Relaxed surfaces of Ti2O3 (R-3c)

Miller indices refer to the conventional cell with roughly a = 5.1 Å, c = 13.8 Å. A slab's termination, or an adsorbate's site, needn't be the most stable one. Unless it was free, the lattice is the bulk crystal's, which may come from another functional.

A (11-20) slab (30 O and 20 Ti atoms), relaxed in r2SCAN:
50
Lattice="5.4475 0 0 0.6786 7.4293 0 0 0 26.7847" pbc="T T F"
O 3.233 5.572 7.444
O 0.872 0.674 7.555
O 4.915 3.041 7.555
Ti 4.732 4.818 8.216
Ti 1.733 6.326 8.216
Ti 4.599 1.218 8.412
Ti 1.188 2.496 8.412
O 1.228 4.394 9.078
O 5.237 6.749 9.078
O 2.893 1.857 9.266
O 0.17 1.857 9.965
O 3.992 4.411 10.028
O 2.473 6.733 10.028
Ti 2.113 4.887 10.792
Ti 4.353 6.257 10.792
Ti 1.84 1.132 10.884
Ti 3.947 2.583 10.884
O 3.677 0.681 11.649
O 2.109 3.034 11.649
O 0.509 5.572 11.775
O 3.233 5.572 12.418
O 0.931 0.695 12.617
O 4.856 3.02 12.617
Ti 4.515 1.158 13.414
Ti 1.272 2.556 13.414
Ti 4.854 4.873 13.37
Ti 1.611 6.271 13.37
O 1.27 4.409 14.168
O 5.195 6.735 14.168
O 2.893 1.857 14.367
O 0.17 1.857 15.009
O 4.017 4.396 15.136
O 2.449 6.748 15.136
Ti 2.179 4.846 15.9
Ti 4.286 6.298 15.9
Ti 1.773 1.173 15.993
Ti 4.014 2.542 15.993
O 3.653 0.696 16.757
O 2.134 3.018 16.757
O 0.509 5.572 16.82
O 3.233 5.572 17.519
O 0.889 0.68 17.707
O 4.898 3.035 17.707
Ti 4.938 4.933 18.373
Ti 1.527 6.211 18.373
Ti 4.393 1.104 18.569
Ti 1.394 2.611 18.569
O 1.211 4.389 19.229
O 5.254 6.755 19.229
O 2.893 1.857 19.341

A (11-23) slab (30 O and 20 Ti atoms), relaxed in r2SCAN:
50
Lattice="5.4475 0 0 2.3845 8.5001 0 0 0 25.6937" pbc="T T F"
Ti 6.654 6.033 7.922
O 3.163 0.782 8.223
O 4.884 6.426 8.214
O 3.944 3.452 8.314
O 2.373 7.317 8.428
O 0.631 1.39 8.511
Ti 2.229 2.528 8.469
O 1.217 4.276 8.603
Ti 4.067 8.199 8.667
Ti 4.4 1.799 9.448
Ti 4.789 4.71 9.463
O 2.554 2.382 10.376
Ti 2.082 7.03 10.434
O 3.225 5.328 10.52
O 3.958 7.983 10.524
Ti 1.574 4.166 10.677
O 4.306 0.295 10.847
O 5.21 3.169 10.765
O 5.895 5.866 10.883
Ti 2.504 0.872 11.684
Ti 4.336 6.424 11.879
O 2.461 6.938 12.535
O 0.833 1.375 12.691
O 1.597 4.028 12.696
Ti 5.202 3.136 12.774
Ti 4.666 0.209 12.92
O 3.588 1.97 13.003
O 5.208 7.816 12.998
O 4.343 4.907 13.158
Ti 2.469 5.42 13.814
Ti 1.916 2.472 14.01
O 5.561 3.049 14.847
O 6.358 5.979 14.811
O 4.658 0.176 14.928
Ti 5.23 7.679 15.017
O 2.847 3.861 15.17
O 3.58 6.516 15.174
O 1.867 0.962 15.318
Ti 4.723 4.815 15.259
Ti 5.468 1.546 16.246
Ti 2.015 7.135 16.23
Ti 2.737 3.645 17.026
O 5.587 7.569 17.091
Ti 2.192 0.817 17.225
O 3.789 1.954 17.183
O 4.432 4.527 17.266
O 2.861 8.393 17.38
O 1.257 2.563 17.471
O 1.921 5.418 17.48
Ti 5.599 5.812 17.772

A (21-37) slab (54 O and 36 Ti atoms), relaxed in r2SCAN:
90
Lattice="9.0351 0 0 1.0285 8.9764 0 0 0 25.9814" pbc="T T F"
O 3.988 7.617 7.439
O 0.533 0.232 7.632
O 2.356 5.393 7.748
O 9.303 7.001 7.748
Ti 8.521 8.795 7.829
Ti 2.285 7.386 7.939
O 0.724 3.185 8.249
Ti 9.44 5.052 8.202
O 7.52 5.251 8.514
Ti 1.511 1.517 8.571
O 7.318 1.446 8.675
O 5.142 3.211 8.687
O 6.742 8.278 8.671
Ti 3.697 4.46 8.764
O 3.329 0.926 9.047
Ti 5.337 1.298 9.109
Ti 4.846 7.877 9.132
O 4.784 5.793 9.519
Ti 8.154 6.922 9.571
O 2.731 7.689 9.73
Ti 6.38 4.491 9.828
O 2.659 3.555 9.986
O 9.669 5.565 10.071
Ti 0.66 3.497 10.319
O 0.806 1.403 10.366
Ti 7.851 1.133 10.532
O 7.758 3.241 10.641
Ti 2.382 0.283 10.922
O 9.056 8.155 10.925
O 5.87 1.204 10.959
O 7.051 6.002 11.105
O 4.968 7.957 11.25
Ti 1.611 6.903 11.254
O 5.223 3.959 11.534
Ti 5.036 6.005 11.579
Ti 3.257 3.633 11.892
O 3.046 5.681 11.905
O 3.317 1.62 12.063
Ti 6.629 2.713 12.264
O 1.227 3.597 12.292
Ti 4.867 0.315 12.454
O 2.317 8.397 12.45
O 8.179 1.381 12.602
O 9.518 6.332 12.842
Ti 7.512 6.014 13.025
Ti 9.331 8.386 12.956
O 7.325 8.068 13.14
O 7.635 4.042 13.38
Ti 1.912 5.108 13.527
O 5.491 6.003 13.531
O 5.552 1.827 13.69
Ti 9.185 2.71 13.717
O 3.463 3.804 13.919
Ti 3.522 1.79 14.09
O 4.762 8.719 14.076
O 1.556 1.465 14.447
Ti 2.772 8.394 14.402
O 2.839 6.442 14.732
Ti 6.197 7.497 14.727
O 9.792 8.398 14.876
O 0.909 4.219 15.022
Ti 4.398 5.141 15.06
O 7.787 6.244 15.056
O 8.056 2.182 15.341
Ti 7.963 4.29 15.449
O 5.973 4.021 15.615
Ti 6.119 1.927 15.662
O 7.174 8.835 15.91
O 4.12 1.868 15.995
Ti 0.399 0.933 16.153
O 5.077 6.71 16.252
Ti 8.689 7.478 16.411
O 3.024 8.606 16.463
Ti 2.962 6.523 16.85
Ti 1.442 4.125 16.872
O 3.45 4.497 16.935
Ti 3.082 0.963 17.217
O 1.637 2.212 17.294
O 8.497 3.977 17.306
O 1.066 6.122 17.31
Ti 5.268 3.907 17.411
O 8.294 0.173 17.467
O 6.055 2.238 17.732
Ti 6.374 0.371 17.78
Ti 5.522 7.014 18.042
O 4.423 0.03 18.233
Ti 8.322 5.605 18.152
O 7.54 7.399 18.233
O 6.246 5.192 18.349
O 3.82 6.783 18.542

A (12-35) slab (48 O and 32 Ti atoms), relaxed in r2SCAN:
80
Lattice="5.4475 0 0 2.3845 13.2728 0 0 0 25.7667" pbc="T T F"
O 6.309 12.83 7.391
O 1.16 0.424 7.645
Ti 4.538 12.058 7.71
O 5.515 10.24 7.76
O 2.999 10.871 7.944
Ti 6.65 6.957 8.007
O 4.878 7.418 8.207
O 2.362 8.317 8.293
Ti 4.866 0.884 8.367
Ti 4.061 9.235 8.376
Ti 6.756 11.406 8.774
O 3.864 4.517 8.865
O 1.194 5.319 8.945
O 3.243 1.833 9.12
Ti 2.168 3.577 9.156
O 0.487 2.451 9.309
Ti 1.606 0.721 9.602
O 4.964 12.186 9.61
Ti 4.778 5.972 9.729
O 7.64 12.995 9.881
O 3.951 9.349 10.247
Ti 4.328 3.161 10.309
Ti 2.083 8.383 10.318
O 6.689 10.193 10.432
O 3.212 6.726 10.697
Ti 1.552 5.614 11.015
O 5.884 7.335 10.952
O 2.474 3.777 11.061
Ti 4.894 10.901 11.159
O 5.179 4.679 11.3
O 1.591 0.956 11.628
Ti 4.338 8.047 11.847
Ti 5.21 0.045 11.866
O 4.312 1.844 11.877
O 3.238 11.579 12.076
O 5.977 12.22 12.271
O 2.461 8.651 12.405
Ti 7.057 10.46 12.471
Ti 2.478 2.477 12.588
O 5.216 9.595 12.726
O 1.589 5.82 13.041
Ti 4.326 12.938 13.178
Ti 5.195 4.955 13.296
O 4.343 6.764 13.361
O 0.828 3.195 13.495
O 3.566 3.835 13.691
O 0.108 0.298 13.89
Ti 4.658 2.097 13.9
Ti 2.467 7.367 13.92
O 2.829 1.185 14.139
O 7.073 10.736 14.466
Ti 1.91 4.513 14.608
O 4.331 11.638 14.706
O 6.368 8.08 14.815
Ti 5.253 9.8 14.752
O 3.593 8.689 15.07
O 5.563 5.221 15.335
Ti 4.722 7.032 15.449
O 2.854 6.066 15.519
Ti 2.477 12.254 15.458
O 4.612 2.419 15.886
Ti 2.027 9.443 16.038
Ti 2.814 1.421 16.165
O 1.841 3.229 16.156
O 6.318 12.964 16.457
O 1.177 0.308 16.646
Ti 4.637 11.838 16.611
O 5.611 10.096 16.822
O 2.941 10.898 16.902
Ti 5.496 4.008 16.992
Ti 5.002 1.258 17.399
Ti 2.743 6.179 17.391
O 4.442 7.098 17.474
O 1.927 7.997 17.56
O 3.806 4.543 17.823
Ti 5.602 8.458 17.76
O 1.29 5.175 18.006
O 3.26 1.718 18.122
Ti 2.267 3.356 18.057
O 0.496 2.585 18.376

A (22-43) slab (54 O and 36 Ti atoms), relaxed in r2SCAN:
90
Lattice="8.8282 0 0 1.4714 9.5162 0 0 0 25.7294" pbc="T T F"
O 4.229 1.312 7.53
O 7.201 1.445 7.529
O 1.491 1.422 7.562
Ti 1.201 7.504 7.946
Ti 5.794 0.392 8.118
Ti 4.33 9.464 8.051
O 8.477 8.385 8.256
Ti 8.735 1.982 8.427
O 5.838 8.339 8.374
O 2.892 8.131 8.48
O 1.403 5.78 8.597
Ti 2.911 2.281 8.717
O 7.284 5.644 8.701
O 4.492 5.699 8.784
Ti 8.78 4.642 9.249
Ti 5.845 4.382 9.265
O 1.361 3.108 9.636
O 7.434 3.148 9.703
Ti 5.942 6.834 9.653
O 4.408 3.062 9.813
Ti 3.021 6.435 9.782
O 2.881 0.703 9.868
O 8.712 0.67 9.939
O 5.94 0.672 9.973
Ti 8.832 8.647 10.256
Ti 2.878 8.927 10.458
O 4.368 7.535 10.856
Ti 4.389 1.416 11.043
O 5.873 5.155 11.037
O 1.567 7.476 10.979
O 7.377 7.475 10.966
Ti 7.375 1.716 11.059
O 8.922 5.027 11.189
O 2.854 5.055 11.206
Ti 1.435 3.575 11.573
Ti 4.398 3.894 11.677
O 2.996 2.415 12.125
O 5.811 2.447 12.104
O 8.822 2.384 12.242
Ti 7.368 5.821 12.2
O 8.82 9.511 12.212
Ti 1.491 6.112 12.343
O 3.024 9.455 12.4
O 5.797 9.467 12.422
Ti 4.404 7.996 12.82
Ti 7.367 8.306 12.909
O 5.974 6.835 13.308
O 8.747 6.848 13.33
Ti 8.809 0.674 13.386
Ti 2.932 0.965 13.529
O 1.477 4.403 13.487
O 2.951 6.792 13.518
O 4.488 4.339 13.626
O 7.303 4.372 13.605
Ti 5.901 2.893 14.052
Ti 8.865 3.212 14.157
O 7.446 1.732 14.523
O 1.378 1.759 14.54
O 4.426 1.631 14.692
Ti 2.925 5.07 14.671
Ti 5.91 5.37 14.686
O 1.375 8.826 14.751
O 4.393 8.828 14.763
O 7.403 8.767 14.873
Ti 8.893 7.376 15.272
Ti 2.939 7.655 15.473
O 1.588 6.116 15.791
O 4.36 6.114 15.756
Ti 7.278 0.351 15.947
O 5.891 3.724 15.917
O 7.418 6.084 15.861
O 2.866 3.638 16.027
O 8.939 3.679 16.093
Ti 5.829 9.469 16.077
Ti 1.52 2.144 16.48
Ti 4.455 2.405 16.465
O 5.808 1.088 16.945
O 3.016 1.142 17.029
Ti 7.388 4.505 17.013
O 8.897 1.007 17.133
O 8.879 8.171 17.25
Ti 1.565 4.804 17.302
O 5.933 7.964 17.356
O 3.293 7.918 17.473
Ti 4.506 6.395 17.611
Ti 7.441 6.839 17.678
Ti 1.742 8.799 17.783
O 3.098 5.341 18.201
O 8.808 5.364 18.167
O 6.071 5.474 18.199

A (10-14) slab (48 O and 32 Ti atoms), relaxed in r2SCAN:
80
Lattice="9.0351 0 0 3.2845 8.417 0 0 0 25.5499" pbc="T T F"
O 3.22 6.541 7.488
O 1.344 2.759 7.55
O 5.743 4.868 8.118
O 3.615 1.446 8.184
O 9.59 5.734 8.154
O 8.602 0.664 8.254
Ti 10.847 7.216 8.43
Ti 1.438 1.2 8.455
Ti 4.604 3.037 8.524
Ti 7.581 5.28 8.509
Ti 4.336 5.987 8.848
Ti 10.206 4.044 8.911
Ti 7.416 8.195 9.035
O 6.095 0.1 9.088
Ti 7.297 1.781 9.081
O 5.409 7.737 9.054
O 8.226 3.546 9.196
O 3.213 4.286 9.157
O 2.754 6.9 10.048
O 1.449 2.147 10.075
O 5.573 2.607 10.05
O 7.544 6.34 10.053
O 3.843 0.472 10.929
O 10.013 4.715 10.888
O 4.935 5.526 10.857
O 7.815 1.307 10.981
Ti 5.826 0.856 11.099
Ti 8.883 3 11.094
Ti 2.935 5.099 11.054
Ti 6 7.203 11.08
Ti 5.475 3.77 11.748
Ti 2.426 1.647 11.784
Ti 8.567 5.853 11.758
Ti 11.668 7.947 11.776
O 3.468 3.355 11.896
O 7.454 4.131 11.896
O 9.648 7.538 11.903
O 4.588 8.334 11.921
O 5.722 1.977 12.768
O 9.882 2.511 12.782
O 2.866 6.164 12.782
O 6.987 6.741 12.768
O 5.265 4.571 13.629
O 9.241 5.367 13.646
O 8.15 0.357 13.654
O 3.1 1.133 13.654
Ti 1.094 0.718 13.802
Ti 4.143 2.841 13.766
Ti 7.22 4.958 13.774
Ti 10.321 7.052 13.792
Ti 6.721 1.488 14.456
Ti 9.778 3.632 14.45
Ti 3.853 5.702 14.469
Ti 6.918 7.806 14.496
O 7.789 3.181 14.569
O 2.726 4.016 14.621
O 4.918 7.379 14.692
O 8.876 8.19 14.662
O 0.996 1.881 15.499
O 5.12 2.341 15.475
O 7.1 6.005 15.502
O 11.345 6.565 15.497
O 3.356 0.202 16.393
O 7.379 0.942 16.354
Ti 8.307 2.707 16.468
O 9.51 4.388 16.462
Ti 2.437 4.71 16.515
O 4.444 5.168 16.496
Ti 5.398 0.444 16.639
Ti 5.517 6.918 16.702
Ti 1.965 1.451 17.026
Ti 11.308 7.625 17.041
Ti 5.131 3.288 17.095
Ti 8.041 5.689 17.12
O 7.002 3.824 17.295
O 2.953 3.042 17.366
O 9.299 7.171 17.396
O 4.11 8.037 17.432
O 5.225 1.729 18
O 6.633 6.364 18.062

A (0001) slab (18 O and 12 Ti atoms), relaxed in r2SCAN:
30
Lattice="5.0969 0 0 -2.5485 4.4141 0 0 0 28.1578" pbc="T T F"
Ti 0 0 7.845
O 3.332 0.043 8.337
O 0.92 1.507 8.337
O 3.394 2.864 8.337
Ti 0 2.943 9.377
Ti 2.548 1.471 9.553
O -0.836 1.549 10.638
O 1.625 2.916 10.638
O -0.789 4.363 10.638
Ti 0 0 11.623
Ti 0 2.943 11.944
O 3.499 0.001 12.933
O 0.8 1.384 12.933
O 3.346 3.029 12.933
Ti 2.548 1.471 13.921
Ti 0 0 14.237
O 1.748 0.088 15.225
O 4.147 1.47 15.225
O 1.75 2.856 15.225
Ti 0 2.943 16.214
Ti 2.548 1.471 16.534
O 0.789 1.522 17.52
O -1.625 2.969 17.52
O 0.836 4.337 17.52
Ti 0 0 18.605
Ti 0 2.943 18.78
O -0.783 1.428 19.821
O 1.703 3.022 19.821
O -0.92 4.378 19.821
Ti 2.548 1.471 20.313

A (1 0 -1 10) slab (48 O and 32 Ti atoms), relaxed in r2SCAN:
80
Lattice="5.0969 0 0 0 15.4113 0 0 0 26.6732" pbc="T T F"
O 1.524 12.854 7.607
Ti 0.042 0.343 7.863
O 4.28 14.123 7.884
O 1.829 0.294 8.277
O 4.238 1.702 8.712
Ti 0.201 12.376 8.744
Ti 2.586 13.89 8.74
O 1.745 3.052 9.133
O 0.722 10.552 9.107
Ti 2.557 4.699 9.174
O 4.335 4.598 9.619
O 3.429 12.236 9.587
Ti 2.597 1.345 9.861
O 0.946 13.625 10.039
Ti 0.015 2.821 10.126
O 1.646 6.027 10.057
Ti 2.406 10.631 10.139
Ti 5.002 9.097 10.226
O 4.292 7.366 10.434
O 3.322 14.992 10.444
O 0.852 1.149 10.935
O 1.725 8.877 10.977
Ti 5.082 5.668 11.207
O 3.483 2.447 11.334
Ti 2.577 13.24 11.269
O 4.097 10.179 11.437
Ti 0.015 14.799 11.392
Ti 2.572 7.104 11.456
O 0.803 3.848 11.747
O 1.739 11.475 11.841
O 4.312 13.063 12.221
O 3.377 5.39 12.269
Ti 0.008 2.112 12.584
O 1.614 14.385 12.641
Ti 2.555 3.601 12.716
O 0.941 6.682 12.664
Ti 2.524 9.776 12.683
Ti 5.087 11.306 12.825
O 4.315 0.315 13.059
O 3.332 7.998 13.141
O 1.765 1.876 13.532
O 0.782 9.559 13.614
Ti 0.01 13.98 13.849
Ti 2.573 0.098 13.99
O 4.156 3.192 14.009
Ti 2.542 6.273 13.957
O 3.483 10.901 14.032
Ti 5.089 7.762 14.089
O 1.72 4.484 14.404
O 0.785 12.222 14.452
O 3.358 13.81 14.832
O 4.294 6.027 14.927
Ti 2.525 2.77 15.218
O 1 15.107 15.236
O 1.614 7.427 15.339
Ti 5.082 10.487 15.281
Ti 2.52 12.046 15.405
Ti 0.015 4.206 15.467
O 3.372 0.997 15.697
O 4.245 8.725 15.738
O 0.805 2.508 16.239
O 1.775 10.294 16.229
Ti 0.095 0.778 16.447
Ti 5.082 7.053 16.547
Ti 2.691 14.654 16.535
O 3.451 3.847 16.616
O 4.151 11.66 16.635
Ti 2.5 8.529 16.813
O 0.762 5.276 17.054
O 1.668 13.05 17.087
Ti 2.54 5.176 17.5
O 3.352 6.822 17.54
O 4.375 14.734 17.566
Ti 2.511 11.396 17.934
Ti 4.896 12.91 17.929
O 0.859 8.173 17.961
O 3.268 9.58 18.396
Ti 5.055 9.531 18.811
O 0.817 11.162 18.789
O 3.573 12.432 19.066

A (10-17) slab (36 O and 24 Ti atoms), relaxed in r2SCAN with the first 25 atoms held:
60
Lattice="5.0969 0 0 -2.5485 11.2737 0 0 0 26.0827" pbc="T T F"
Ti 0 8.937 10.94
O 0.802 0.954 10.988
O -0.802 7.111 11.22
Ti 2.548 10.402 11.269
O 3.494 2.222 11.553
Ti 0 5.317 11.837
O 1.747 8.607 11.886
O 0.802 3.491 12.117
Ti 2.548 6.781 12.166
O -0.945 9.876 12.45
Ti 0 1.696 12.735
O 3.35 4.987 12.783
O 1.747 11.144 13.015
Ti 2.548 3.161 13.063
O 0.945 6.255 13.348
Ti 2.548 9.35 13.632
O 1.747 1.366 13.681
O 3.35 7.523 13.912
Ti 0 10.814 13.961
O 4.152 2.635 14.245
Ti 2.548 5.729 14.53
O 0.802 9.019 14.578
O 1.747 3.903 14.81
Ti 0 7.193 14.858
O -1.603 10.288 15.143
O 1.601 10.009 7.467
Ti 0.009 0.342 7.818
O 1.792 0.487 8.274
Ti 2.64 8.452 8.338
O 3.313 6.629 8.383
Ti -0.029 9.929 8.547
O 4.268 1.659 8.861
O 0.818 8.178 9.179
Ti 2.43 4.919 9.293
O 1.779 3.159 9.395
Ti -0.122 6.444 9.414
O -1.63 9.367 9.802
Ti 2.562 1.319 9.943
O -0.798 4.609 9.992
Ti 0.025 2.749 10.324
O 0.759 10.729 10.321
O 1.562 5.849 10.648
Ti 2.526 2.086 15.446
O -0.764 5.395 15.491
O 3.37 0.29 15.759
Ti -0.003 3.506 15.814
O 1.625 6.72 16.049
O 0.747 1.746 16.313
Ti 0.03 9.792 16.432
Ti -2.406 11.207 16.576
O -0.814 7.975 16.661
O 3.438 3.049 16.945
O 1.751 9.456 17.203
Ti 0.018 6.231 17.307
O 0.77 4.381 17.515
Ti 2.421 7.672 17.475
O -1.04 10.687 17.656
Ti 2.55 4.286 17.957
O 3.426 5.915 18.142
O 1.1 7.074 18.565

A (21-34) slab (42 O and 28 Ti atoms), relaxed in r2SCAN:
70
Lattice="5.4475 0 0 -0.6786 12.6139 0 0 0 26.3365" pbc="T T F"
O 2.551 12.137 6.997
O 0.905 0.89 7.874
Ti 4.104 12.417 7.889
Ti 1.477 11.933 8.441
O -0.438 10.834 8.456
O 2.06 10.089 8.822
O 4.19 8.246 8.952
Ti 0.527 8.96 9.003
Ti 0.659 2.241 9.197
O 3.394 5.245 9.293
O 1.539 7.429 9.405
Ti 3.703 10.136 9.83
Ti 3.924 3.693 10.046
O 0.435 4.072 9.962
Ti 3.281 6.944 10.001
O 2.543 2.304 10.136
Ti 3.752 0.593 10.27
O 1.238 12.359 10.519
O 5.349 1.633 10.777
O 0.118 9.55 10.812
O 3.867 11.604 11.163
O 4.929 6.585 11.332
Ti 1.052 7.782 11.344
O 2.891 8.796 11.27
Ti 0.608 4.847 11.715
O 2.214 6.1 11.708
Ti 1.538 1.437 11.778
Ti 0.296 11.218 11.825
O 4.158 3.938 11.975
O 3.342 1.096 12.524
O 1.494 3.222 12.636
Ti 3.812 5.766 12.843
O 0.582 0.292 13.032
O 1.861 10.907 12.996
Ti 2.983 9.168 13.156
Ti 3.491 12.068 13.181
O 1.124 8.331 13.304
O 4.614 10.33 13.341
Ti 3.341 2.857 13.493
O 0.212 5.401 13.7
O 3.812 7.527 13.813
O 2.995 4.685 14.361
Ti 0.731 10.019 14.512
O 4.939 2.523 14.629
Ti 1.097 3.776 14.621
Ti 0.168 7.186 14.559
Ti 0.654 0.841 14.993
O 2.225 2.038 15.004
O 3.583 12.44 15.067
O 2.608 9.633 15.174
O 0.909 11.687 15.525
O 1.805 6.99 15.559
O -0.211 8.878 15.818
Ti 3.401 8.03 16.067
O 4.61 6.319 16.2
Ti 3.872 1.679 16.335
Ti 3.229 4.93 16.291
O 1.271 4.551 16.374
Ti 2.772 11.101 16.506
O 0.167 1.194 16.932
O 3.759 3.378 17.044
Ti 1.047 6.382 17.14
Ti 0.501 12.277 17.334
O 2.963 0.377 17.385
O 4.415 11.148 17.515
Ti -0.449 9.304 17.895
O 1.465 10.403 17.88
Ti 2.371 8.82 18.447
O 0.801 7.733 18.462
O 3.924 9.1 19.34

A (10-14) slab (24 O and 16 Ti atoms), relaxed in r2SCAN with the first 16 atoms held:
40
Lattice="5.0969 0 0 0 7.4602 0 0 0 24.6968" pbc="T T F"
O 1.747 3.456 10.916
O 3.35 7.186 10.916
Ti 2.548 1.566 11.083
Ti 2.548 5.296 11.083
Ti 0 2.908 11.754
Ti 0 6.638 11.754
O 0.802 1.018 11.922
O 4.295 4.748 11.922
O 3.494 2.113 12.775
O 1.603 5.843 12.775
O 0.802 3.208 13.628
O 4.295 6.938 13.628
Ti 0 1.318 13.796
Ti 0 5.048 13.796
Ti 2.548 2.66 14.467
Ti 2.548 6.39 14.467
O 3.597 2.65 7.534
O 1.5 6.38 7.534
O 4.305 0.023 8.289
O 0.792 3.753 8.289
Ti 4.959 1.887 8.451
Ti 0.138 5.617 8.451
Ti 2.508 3.245 8.913
Ti 2.589 6.975 8.913
O 1.732 1.333 9.134
O 3.365 5.063 9.134
O 4.126 2.396 10.054
O 0.971 6.126 10.054
O 1.765 0.778 14.633
O 3.332 4.508 14.633
O 4.125 1.863 15.507
O 0.972 5.593 15.507
O 1.748 2.875 16.432
O 3.349 6.605 16.432
Ti 2.462 0.957 16.549
Ti 2.635 4.687 16.549
Ti 4.978 2.472 17.061
Ti 0.119 6.202 17.061
O 0.791 0.496 17.442
O 4.306 4.226 17.442
